Relaxed surfaces of Sr3Rh4Ga4 (I-43m)

Miller indices refer to the conventional cell with roughly a = 7.8 Å. A slab's termination, or an adsorbate's site, needn't be the most stable one. Unless it was free, the lattice is the bulk crystal's, which may come from another functional.

A (110) slab with N added as an adsorbate (8 Ga, 1 N, 8 Rh and 6 Sr atoms), relaxed in RPBE with the first 16 atoms held:
23
Lattice="6.8293 0 0 -2.2764 6.4387 0 0 0 25.1112" pbc="T T F"
Sr 2.206 3.12 6.194
Ga 4.184 0.046 6.48
Ga -1.351 3.96 6.48
Rh 6.192 1.608 6.608
Rh -0.548 6.373 6.608
Rh 3.884 5.492 7.765
Ga 0.872 1.233 8.574
Sr 4.553 1.61 9.238
Sr 0 4.829 9.238
Ga 3.138 4.437 9.917
Rh 1.688 2.387 10.585
Sr 0 0 12.026
Ga 3.138 0.783 12.026
Ga -0.307 3.219 12.026
Rh 4.041 3.219 12.026
Rh 1.688 4.883 12.026
Rh 1.689 2.389 13.418
Ga 3.152 4.386 14.13
Sr 4.369 1.455 15.009
Sr 0.122 4.585 15.125
Ga 0.896 1.092 15.259
N 2.378 5.464 15.576
Rh 4.165 5.756 16.179

A (110) slab with N added as an adsorbate (8 Ga, 1 N, 8 Rh and 6 Sr atoms), relaxed in RPBE with the first 13 atoms held:
23
Lattice="6.8293 0 0 -2.2764 6.4387 0 0 0 25.1112" pbc="T T F"
Rh 4.009 5.67 6.688
Ga 0.775 1.097 7.353
Sr 4.377 1.471 7.674
Sr -0.072 4.617 7.674
Ga 3.125 4.42 8.535
Rh 1.688 2.387 9.144
Sr 0 0 10.585
Ga 3.138 0.783 10.585
Ga -0.307 3.219 10.585
Rh 4.041 3.219 10.585
Rh 1.688 4.883 10.585
Rh 1.688 2.387 12.026
Ga 3.138 4.437 12.695
Sr 4.496 1.647 13.428
Sr 0.078 4.77 13.507
Ga 0.799 1.259 14.025
Rh 3.956 5.429 14.794
Rh 1.582 0.086 16.014
Rh 6.094 1.49 16.028
Ga 1.89 6.358 16.139
Ga -1.203 3.92 16.294
N 0.58 4.907 16.315
Sr 2.25 3.108 16.542

A (110) slab with N added as an adsorbate (8 Ga, 1 N, 8 Rh and 6 Sr atoms), relaxed in RPBE with the first 13 atoms held:
23
Lattice="6.8293 0 0 -2.2764 6.4387 0 0 0 25.1112" pbc="T T F"
Rh 4.009 5.67 6.688
Ga 0.775 1.097 7.353
Sr 4.377 1.471 7.674
Sr -0.072 4.617 7.674
Ga 3.125 4.42 8.535
Rh 1.688 2.387 9.144
Sr 0 0 10.585
Ga 3.138 0.783 10.585
Ga -0.307 3.219 10.585
Rh 4.041 3.219 10.585
Rh 1.688 4.883 10.585
Rh 1.688 2.387 12.026
Ga 3.138 4.437 12.695
Sr 4.662 1.761 13.284
Sr 0.105 4.982 13.285
Ga 0.907 1.281 14.093
Rh 3.93 5.561 14.763
Ga 4.149 0.118 15.964
Ga -1.278 3.949 15.962
Rh 6.243 1.564 16.241
Rh -0.606 6.404 16.241
Sr 2.328 3.297 16.522
N 0.973 1.371 17.273

A (110) slab with N added as an adsorbate (8 Ga, 1 N, 8 Rh and 6 Sr atoms), relaxed in RPBE with the first 16 atoms held:
23
Lattice="6.8293 0 0 -2.2764 6.4387 0 0 0 25.1112" pbc="T T F"
Sr 2.206 3.12 6.194
Ga 4.184 0.046 6.48
Ga -1.351 3.96 6.48
Rh 6.192 1.608 6.608
Rh -0.548 6.373 6.608
Rh 3.884 5.492 7.765
Ga 0.872 1.233 8.574
Sr 4.553 1.61 9.238
Sr 0 4.829 9.238
Ga 3.138 4.437 9.917
Rh 1.688 2.387 10.585
Sr 0 0 12.026
Ga 3.138 0.783 12.026
Ga -0.307 3.219 12.026
Rh 4.041 3.219 12.026
Rh 1.688 4.883 12.026
Rh 1.649 2.504 13.405
N 2.118 0.507 13.993
Ga 3.094 4.424 14.094
Sr 4.24 1.407 15.016
Sr -0.187 4.654 14.952
Ga 0.653 1.091 15.256
Rh 3.841 5.68 15.967

A (211) slab with N added as an adsorbate (12 Ga, 1 N, 12 Rh and 9 Sr atoms), relaxed in RPBE with the first 21 atoms held:
34
Lattice="6.8293 0 0 0 11.1522 0 0 0 25.0581" pbc="T T F"
Ga 6.48 0 6.547
Rh 4 0 6.678
Rh 1.608 1.386 7.432
Rh 1.608 9.766 7.432
Sr 4.468 2.879 7.608
Sr 4.468 8.273 7.608
Rh 6.24 5.576 8.154
Ga 0.898 3.555 8.339
Ga 0.898 7.598 8.339
Ga 3.145 0 8.947
Sr 0 0 9.669
Rh 1.765 5.576 9.669
Ga 4.246 5.576 9.669
Rh 6.241 4.135 10.501
Rh 6.241 7.017 10.501
Rh 3.965 0 11.225
Sr 2.276 2.788 11.279
Sr 2.276 8.364 11.279
Ga 5.414 2.11 11.671
Ga 5.414 9.043 11.671
Ga 0.861 5.576 12.105
Sr 4.537 5.541 12.747
Rh 6.402 11.137 12.801
Ga 2.037 11.117 12.939
Rh 4.011 1.468 13.712
Rh 4.078 9.754 13.828
Rh 1.96 5.612 14.285
Sr 6.803 8.208 14.489
Ga 3.093 3.466 14.715
Ga 3.174 7.717 14.758
Sr 6.695 2.919 14.927
Ga 5.562 0.032 15.264
Sr 2.356 0.161 16.243
N 0.116 0.823 16.175

A (211) slab with N added as an adsorbate (12 Ga, 1 N, 12 Rh and 9 Sr atoms), relaxed in RPBE with the first 21 atoms held:
34
Lattice="6.8293 0 0 0 11.1522 0 0 0 25.0581" pbc="T T F"
Ga 6.48 0 6.547
Rh 4 0 6.678
Rh 1.608 1.386 7.432
Rh 1.608 9.766 7.432
Sr 4.468 2.879 7.608
Sr 4.468 8.273 7.608
Rh 6.24 5.576 8.154
Ga 0.898 3.555 8.339
Ga 0.898 7.598 8.339
Ga 3.145 0 8.947
Sr 0 0 9.669
Rh 1.765 5.576 9.669
Ga 4.246 5.576 9.669
Rh 6.241 4.135 10.501
Rh 6.241 7.017 10.501
Rh 3.965 0 11.225
Sr 2.276 2.788 11.279
Sr 2.276 8.364 11.279
Ga 5.414 2.11 11.671
Ga 5.414 9.043 11.671
Ga 0.861 5.576 12.105
Sr 4.584 5.576 12.81
Ga 1.975 0 12.896
Rh 6.299 0 12.922
Rh 3.938 1.476 13.758
Rh 3.938 9.676 13.758
Rh 1.936 5.576 14.302
Sr 0.05 2.63 14.57
Sr 0.05 8.522 14.57
Ga 3.152 3.501 14.812
Ga 3.152 7.651 14.812
N 0.321 0 15.128
Ga 5.265 0 15.369
Sr 2.361 0 16.247

A (211) slab (12 Ga, 12 Rh and 9 Sr atoms), relaxed in RPBE with the first 21 atoms held:
33
Lattice="6.8293 0 0 0 11.1522 0 0 0 25.0581" pbc="T T F"
Ga 6.48 0 6.547
Rh 4 0 6.678
Rh 1.608 1.386 7.432
Rh 1.608 9.766 7.432
Sr 4.468 2.879 7.608
Sr 4.468 8.273 7.608
Rh 6.24 5.576 8.154
Ga 0.898 3.555 8.339
Ga 0.898 7.598 8.339
Ga 3.145 0 8.947
Sr 0 0 9.669
Rh 1.765 5.576 9.669
Ga 4.246 5.576 9.669
Rh 6.241 4.135 10.501
Rh 6.241 7.017 10.501
Rh 3.965 0 11.225
Sr 2.276 2.788 11.279
Sr 2.276 8.364 11.279
Ga 5.414 2.11 11.671
Ga 5.414 9.043 11.671
Ga 0.861 5.576 12.105
Sr 4.482 5.58 12.728
Rh 6.406 11.151 12.819
Ga 2.053 -0.001 12.897
Rh 4.052 1.446 13.789
Rh 4.054 9.708 13.79
Rh 1.939 5.577 14.3
Sr 6.718 3.043 14.548
Sr 6.719 8.114 14.545
Ga 3.102 3.455 14.792
Ga 3.101 7.7 14.791
Ga 5.651 0.002 15.204
Sr 2.431 11.151 16.011
